Relaxed surfaces of STeZn2 (I-42d)

Miller indices refer to the conventional cell with roughly a = 5.8 Å, c = 11.4 Å. A slab's termination, or an adsorbate's site, needn't be the most stable one. Unless it was free, the lattice is the bulk crystal's, which may come from another functional.

A (110) slab with H added as an adsorbate (1 H, 4 S, 4 Te and 8 Zn atoms, net moment 1 μB), relaxed in RPBE with the first 8 atoms held:
17
Lattice="7.1921 0 0 -2.3704 6.7902 0 0 0 20.8283" pbc="T T F"
Te 4.813 6.749 5.76
S 2.369 3.474 5.985
Zn 0.362 2.455 6.442
Zn 2.534 5.707 6.656
Zn 3.437 2.485 7.846
Zn -1.225 6.157 8.107
S 3.503 0.075 8.162
Te 5.905 3.457 8.19
S 7.066 0.094 10.089
Te 2.34 3.435 10.179
Zn 2.358 6.159 10.192
Zn -0.154 2.509 10.465
Zn 4.063 2.496 11.909
Zn -1.446 5.768 11.876
S -1.151 3.535 12.345
Te 4.019 0.034 12.7
H 1.744 0.003 12.841

A (110) slab with H added as an adsorbate (1 H, 4 S, 4 Te and 8 Zn atoms), relaxed in RPBE with the first 8 atoms held:
17
Lattice="7.1921 0 0 -2.3704 6.7902 0 0 0 20.8283" pbc="T T F"
Te 4.813 6.749 5.76
S 2.369 3.474 5.985
Zn 0.362 2.455 6.442
Zn 2.534 5.707 6.656
Zn 3.437 2.485 7.846
Zn -1.225 6.157 8.107
S 3.503 0.075 8.162
Te 5.905 3.457 8.19
S 0.026 0.067 10.201
Te 2.358 3.585 10.185
Zn 2.407 6.429 10.276
H 4.603 1.421 10.351
Zn -0.109 2.502 10.508
Zn -1.045 5.616 11.728
Zn 4.056 2.308 11.762
S 6.002 3.404 12.4
Te 1.16 6.668 12.75

A (110) slab (4 S, 4 Te and 8 Zn atoms), relaxed in RPBE with the first 8 atoms held:
16
Lattice="7.1921 0 0 -2.3704 6.7902 0 0 0 20.8283" pbc="T T F"
Te 4.813 6.749 5.76
S 2.369 3.474 5.985
Zn 0.362 2.455 6.442
Zn 2.534 5.707 6.656
Zn 3.437 2.485 7.846
Zn -1.225 6.157 8.107
S 3.503 0.075 8.162
Te 5.905 3.457 8.19
Te 2.313 3.467 10.136
S 7.102 0.083 10.163
Zn 2.374 6.168 10.219
Zn -0.153 2.493 10.484
Zn -1.053 5.717 11.664
Zn 3.966 2.473 11.888
S -1.214 3.485 12.345
Te 1.219 6.766 12.566

A (102) slab with H added as an adsorbate (1 H, 8 S, 8 Te and 16 Zn atoms, net moment 1 μB), relaxed in RPBE with the first 16 atoms held:
33
Lattice="5.8888 0 0 0 16.6211 0 0 0 20.8144" pbc="T T F"
Te 2.933 2.061 5.722
Te 2.877 14.484 5.731
S 2.944 6.306 6.028
S 2.882 10.414 6.032
Zn 1.824 4.33 6.455
Zn 1.953 8.341 6.5
Zn 1.69 12.314 6.638
Zn 1.576 16.611 6.615
Zn 4.301 10.555 7.914
Zn 4.455 14.535 7.908
Zn 4.272 1.899 8.039
Zn 4.095 6.236 8.078
Te 5.774 8.327 8.108
S 5.766 12.478 8.121
Te 5.772 4.137 8.209
S 5.767 16.595 8.225
S 2.836 2.088 10.08
Te 2.832 14.532 10.099
S 2.822 6.176 10.173
Zn 1.346 0.132 10.26
Zn 1.46 8.197 10.293
Te 2.9 10.4 10.292
Zn 1.089 12.378 10.261
Zn 1.514 4.111 10.381
Zn 4.642 6.147 11.601
Zn 4.523 2.045 11.679
Zn 4.792 14.476 11.84
S 5.711 8.192 12.089
S 0.047 12.572 12.342
Te 0.038 0.073 12.601
Te 5.872 4.131 12.609
Zn 4.267 10.921 12.676
H 0.597 7.726 13.098

A (102) slab with H added as an adsorbate (1 H, 8 S, 8 Te and 16 Zn atoms, net moment 0.3 μB), relaxed in RPBE with the first 16 atoms held:
33
Lattice="5.8888 0 0 0 16.6211 0 0 0 20.8144" pbc="T T F"
Te 2.933 2.061 5.722
Te 2.877 14.484 5.731
S 2.944 6.306 6.028
S 2.882 10.414 6.032
Zn 1.824 4.33 6.455
Zn 1.953 8.341 6.5
Zn 1.69 12.314 6.638
Zn 1.576 16.611 6.615
Zn 4.301 10.555 7.914
Zn 4.455 14.535 7.908
Zn 4.272 1.899 8.039
Zn 4.095 6.236 8.078
Te 5.774 8.327 8.108
S 5.766 12.478 8.121
Te 5.772 4.137 8.209
S 5.767 16.595 8.225
S 2.844 2.094 10.091
Zn 1.185 12.457 10.146
Te 2.818 14.577 10.146
S 2.847 6.194 10.192
Zn 1.306 0.2 10.251
Te 2.83 10.352 10.259
Zn 1.521 4.146 10.392
Zn 1.356 8.091 10.39
Zn 4.522 2.139 11.703
Zn 4.648 6.275 11.684
Zn 4.789 10.013 11.992
Zn 4.66 14.689 12.027
S 5.582 12.381 12.143
S 0.045 8.088 12.366
Te 5.886 4.18 12.609
Te 0.1 0.177 12.67
H 0.686 12.436 13.066

A (102) slab with H added as an adsorbate (1 H, 8 S, 8 Te and 16 Zn atoms, net moment 1 μB), relaxed in RPBE with the first 16 atoms held:
33
Lattice="5.8888 0 0 0 16.6211 0 0 0 20.8144" pbc="T T F"
Te 2.933 2.061 5.722
Te 2.877 14.484 5.731
S 2.944 6.306 6.028
S 2.882 10.414 6.032
Zn 1.824 4.33 6.455
Zn 1.953 8.341 6.5
Zn 1.69 12.314 6.638
Zn 1.576 16.611 6.615
Zn 4.301 10.555 7.914
Zn 4.455 14.535 7.908
Zn 4.272 1.899 8.039
Zn 4.095 6.236 8.078
Te 5.774 8.327 8.108
S 5.766 12.478 8.121
Te 5.772 4.137 8.209
S 5.767 16.595 8.225
S 2.968 2.089 10.108
Zn 1.353 0.324 10.177
S 2.847 6.198 10.199
Te 2.803 10.388 10.216
Te 2.753 14.615 10.151
Zn 1.092 12.493 10.265
Zn 1.572 4.118 10.4
Zn 1.37 8.124 10.403
H 0.214 0.713 11.355
Zn 4.677 6.273 11.685
Zn 4.648 1.837 11.807
Zn 4.878 10.301 11.824
Zn 4.455 14.275 12.148
S 5.824 8.224 12.277
S 5.803 12.388 12.301
Te 0.005 4.087 12.569
Te 4.807 16.452 13.613

A (102) slab with H added as an adsorbate (1 H, 8 S, 8 Te and 16 Zn atoms), relaxed in RPBE with the first 16 atoms held:
33
Lattice="5.8888 0 0 0 16.6211 0 0 0 20.8144" pbc="T T F"
Te 2.933 2.061 5.722
Te 2.877 14.484 5.731
S 2.944 6.306 6.028
S 2.882 10.414 6.032
Zn 1.824 4.33 6.455
Zn 1.953 8.341 6.5
Zn 1.69 12.314 6.638
Zn 1.576 16.611 6.615
Zn 4.301 10.555 7.914
Zn 4.455 14.535 7.908
Zn 4.272 1.899 8.039
Zn 4.095 6.236 8.078
Te 5.774 8.327 8.108
S 5.766 12.478 8.121
Te 5.772 4.137 8.209
S 5.767 16.595 8.225
S 2.799 2.117 10.087
Zn 1.361 0.129 10.179
S 2.838 6.205 10.188
Te 2.867 10.372 10.227
Zn 1.12 12.486 10.248
Te 2.882 14.555 10.199
Zn 1.506 4.183 10.385
Zn 1.387 8.153 10.38
Zn 4.505 2.272 11.643
Zn 4.64 6.37 11.663
Zn 4.961 10.236 11.821
S 0.001 8.189 12.294
S 0.105 12.213 12.352
Te 5.573 16.556 12.374
Zn 4.204 13.726 12.491
Te 5.867 4.239 12.619
H 0.783 0.585 13.472

A (102) slab with H added as an adsorbate (1 H, 8 S, 8 Te and 16 Zn atoms, net moment 1 μB), relaxed in RPBE with the first 16 atoms held:
33
Lattice="5.8888 0 0 0 16.6211 0 0 0 20.8144" pbc="T T F"
Te 2.933 2.061 5.722
Te 2.877 14.484 5.731
S 2.944 6.306 6.028
S 2.882 10.414 6.032
Zn 1.824 4.33 6.455
Zn 1.953 8.341 6.5
Zn 1.69 12.314 6.638
Zn 1.576 16.611 6.615
Zn 4.301 10.555 7.914
Zn 4.455 14.535 7.908
Zn 4.272 1.899 8.039
Zn 4.095 6.236 8.078
Te 5.774 8.327 8.108
S 5.766 12.478 8.121
Te 5.772 4.137 8.209
S 5.767 16.595 8.225
S 2.81 2.114 10.069
Zn 1.386 0.1 10.17
S 2.839 6.205 10.183
Te 2.857 10.381 10.219
Te 2.912 14.546 10.203
Zn 1.11 12.516 10.255
Zn 1.514 4.177 10.38
Zn 1.392 8.158 10.377
Zn 4.517 2.251 11.625
Zn 4.653 6.365 11.645
Zn 4.955 10.238 11.806
S 5.887 8.19 12.281
S 0.073 12.215 12.33
Te 5.633 16.575 12.353
Te 5.868 4.229 12.601
Zn 4.105 13.671 12.635
H 0.844 0.682 13.398

A (102) slab with H added as an adsorbate (1 H, 8 S, 8 Te and 16 Zn atoms), relaxed in RPBE with the first 16 atoms held:
33
Lattice="5.8888 0 0 0 16.6211 0 0 0 20.8144" pbc="T T F"
Te 2.933 2.061 5.722
Te 2.877 14.484 5.731
S 2.944 6.306 6.028
S 2.882 10.414 6.032
Zn 1.824 4.33 6.455
Zn 1.953 8.341 6.5
Zn 1.69 12.314 6.638
Zn 1.576 16.611 6.615
Zn 4.301 10.555 7.914
Zn 4.455 14.535 7.908
Zn 4.272 1.899 8.039
Zn 4.095 6.236 8.078
Te 5.774 8.327 8.108
S 5.766 12.478 8.121
Te 5.772 4.137 8.209
S 5.767 16.595 8.225
S 2.77 2.075 10.052
Te 2.839 14.563 10.12
S 2.862 6.227 10.206
Te 2.843 10.381 10.208
Zn 1.154 12.471 10.236
Zn 1.275 0.159 10.254
Zn 1.561 4.163 10.349
Zn 1.369 8.166 10.39
Zn 4.648 6.492 11.684
Zn 4.366 1.903 11.79
Zn 4.906 10.389 11.818
Zn 4.764 14.344 11.893
S 5.864 8.338 12.301
S 0.029 12.393 12.303
Te 0.04 16.578 12.636
Te 0.124 4.406 12.656
H 1.332 5.457 13.349

A (102) slab with H added as an adsorbate (1 H, 8 S, 8 Te and 16 Zn atoms, net moment 1 μB), relaxed in RPBE with the first 16 atoms held:
33
Lattice="5.8888 0 0 0 16.6211 0 0 0 20.8144" pbc="T T F"
Te 2.933 2.061 5.722
Te 2.877 14.484 5.731
S 2.944 6.306 6.028
S 2.882 10.414 6.032
Zn 1.824 4.33 6.455
Zn 1.953 8.341 6.5
Zn 1.69 12.314 6.638
Zn 1.576 16.611 6.615
Zn 4.301 10.555 7.914
Zn 4.455 14.535 7.908
Zn 4.272 1.899 8.039
Zn 4.095 6.236 8.078
Te 5.774 8.327 8.108
S 5.766 12.478 8.121
Te 5.772 4.137 8.209
S 5.767 16.595 8.225
S 2.761 2.069 10.028
Te 2.837 14.567 10.113
S 2.873 6.23 10.204
Te 2.842 10.387 10.204
Zn 1.157 12.477 10.236
Zn 1.282 0.162 10.26
Zn 1.561 4.158 10.364
Zn 1.381 8.164 10.39
Zn 4.4 1.996 11.748
Zn 4.67 6.48 11.678
Zn 4.909 10.399 11.806
Zn 4.772 14.369 11.877
S 5.867 8.351 12.289
S 0.023 12.407 12.296
Te 0.018 16.611 12.618
Te 0.174 4.44 12.687
H 1.338 5.622 13.267

A (102) slab (8 S, 8 Te and 16 Zn atoms), relaxed in RPBE with the first 16 atoms held:
32
Lattice="5.8888 0 0 0 16.6211 0 0 0 20.8144" pbc="T T F"
Te 2.933 2.061 5.722
Te 2.877 14.484 5.731
S 2.944 6.306 6.028
S 2.882 10.414 6.032
Zn 1.824 4.33 6.455
Zn 1.953 8.341 6.5
Zn 1.69 12.314 6.638
Zn 1.576 16.611 6.615
Zn 4.301 10.555 7.914
Zn 4.455 14.535 7.908
Zn 4.272 1.899 8.039
Zn 4.095 6.236 8.078
Te 5.774 8.327 8.108
S 5.766 12.478 8.121
Te 5.772 4.137 8.209
S 5.767 16.595 8.225
S 2.82 2.097 10.088
Te 2.827 14.554 10.105
S 2.82 6.215 10.191
Te 2.829 10.365 10.205
Zn 1.15 12.454 10.237
Zn 1.326 0.17 10.275
Zn 1.51 4.158 10.406
Zn 1.353 8.138 10.399
Zn 4.518 2.087 11.695
Zn 4.634 6.384 11.673
Zn 4.897 10.355 11.813
Zn 4.766 14.363 11.86
S 5.827 8.282 12.282
S 0.001 12.388 12.288
Te 5.872 0.014 12.589
Te 5.819 4.214 12.58
